Tetragonal Ag2CuPbTe4 from first principles

Ag2CuPbTe4 was derived from Ag2HgSnTe4 (I-42m; itself a constructed crystal) by replacing Sn by Pb, then replacing Hg by Cu.

Method
Structure relaxed by r2SCAN in a DFT program. Relaxed separately: the hybrid HSE06, PBEsol and the machine-learned potential SevenNet-l3i5.

Computing times, on virtual CPUs of a shared AMD EPYC server
Method | k-points | One run
r2SCAN | 7×7×7 | 2.4 min on 1 CPU
PBEsol | 7×7×7 | 1.7 min on 1 CPU
r2SCAN (second run) | 7×7×7 | 1.7 min on 1 CPU
HSE06 | 6×6×6 | 94 s on 8 CPUs
SevenNet-l3i5 | n/a | under 1 s on 1 CPU
One run is the wall time to compute the 8-atom cell from scratch, at fixed geometry with those k-points, plus any analysis of its bands, orbitals and charges, which differs between methods.

HSE06 tends to make a metal's bands too wide and its moments too large, so a GGA is often nearer to measurement. The density of states is a broadened average over interpolated bands, and can be 20% or more from the value at the Fermi level itself.

Structure
The crystal is tetragonal, I-42m (No. 121), with a = 6.256 Å, c = 12.962 Å. Its sites are Ag 4d (0, 1/2, 1/4); Pb 2b (0, 0, 1/2); Te 8i (0.224, 0.224, 0.1246); Cu 2a (0, 0, 0).

Stability
At 0 K, r2SCAN finds no imaginary vibration at the zone centre, though SevenNet-l3i5 finds a vibration that is very soft or unstable.

Properties
Formation energy (eV/atom): r2SCAN gives −0.107, HSE06 gives −0.122, PBEsol gives −0.013, SevenNet-l3i5 gives −0.058
Volume per atom (Å³): r2SCAN gives 31.70, HSE06 gives 31.74, PBEsol gives 30.65, SevenNet-l3i5 gives 32.96
Bulk modulus (GPa): PBEsol gives 49, SevenNet-l3i5 gives 31
Density of states at E_F (states/eV per atom): r2SCAN gives 0.52, HSE06 gives 0.45, PBEsol gives 0.52
Shear modulus (GPa): PBEsol gives 11, SevenNet-l3i5 gives 6
Debye temperature from elasticity (K): PBEsol gives 136, SevenNet-l3i5 gives 106
Highest phonon at Γ (cm⁻¹): r2SCAN gives 176, PBEsol gives 189, SevenNet-l3i5 gives 166

It has no band gap in r2SCAN, and the states at the Fermi level are mainly Te p. It has none in HSE06 either.